Relaxed crystal structures

NaBOTe (Cmc21), relaxed in r2SCAN+rVV10:
{"group": "Cmc2_1", "cell": {"a": 4.453, "b": 17.972, "c": 4.467}, "sites": [["Na", "4a", 0, 0.6654, 0.27], ["B", "4a", 0, 0.0364, 0.889], ["O", "4a", 0, 0.0217, 0.1915], ["Te", "4a", 0, 0.1536, 0.7644]]}

NaB2O2N (Fmm2), relaxed in r2SCAN+rVV10:
{"group": "Fmm2", "cell": {"a": 5.987, "b": 8.548, "c": 4.673}, "sites": [["Na", "4a", 0, 0, 0.512], ["N", "4a", 0, 0, 0.0333], ["B", "8c", 0, 0.1609, -0.003], ["O", "8c", 0, 0.2701, 0.2211]]}

BC2N (Amm2), relaxed in r2SCAN+rVV10:
{"group": "Amm2", "cell": {"a": 2.472, "b": 6.568, "c": 4.335}, "sites": [["C", "2a", 0, 0, 0], ["C", "2b", 0.5, 0, 0.1604], ["B", "2b", 0.5, 0, 0.5113], ["N", "2a", 0, 0, 0.6815]]}

LiB4O2N3 (Fmm2), relaxed in r2SCAN+rVV10:
{"group": "Fmm2", "cell": {"a": 2.517, "b": 6.622, "c": 23.223}, "sites": [["O", "4a", 0, 0, 0], ["B", "4a", 0, 0, 0.0567], ["N", "4a", 0, 0, 0.5899], ["B", "4a", 0, 0, 0.6501], ["N", "4a", 0, 0, 0.1828], ["B", "4a", 0, 0, 0.243], ["N", "4a", 0, 0, 0.7757], ["B", "4a", 0, 0, 0.836], ["O", "4a", 0, 0, 0.3661], ["Li", "4a", 0, 0, 0.4523]]}

CsBO2 (C2), relaxed in r2SCAN+rVV10:
{"group": "C2", "cell": {"a": 10.427, "b": 4.44, "c": 7.501, "beta": 116.06}, "sites": [["Cs", "4c", 0.0855, 0.335, 0.3093], ["B", "4c", 0.2457, 0.9119, 0.0906], ["O", "4c", 0.2444, 0.2268, 0.0543], ["O", "4c", 0.2427, 0.8234, 0.2563]]}
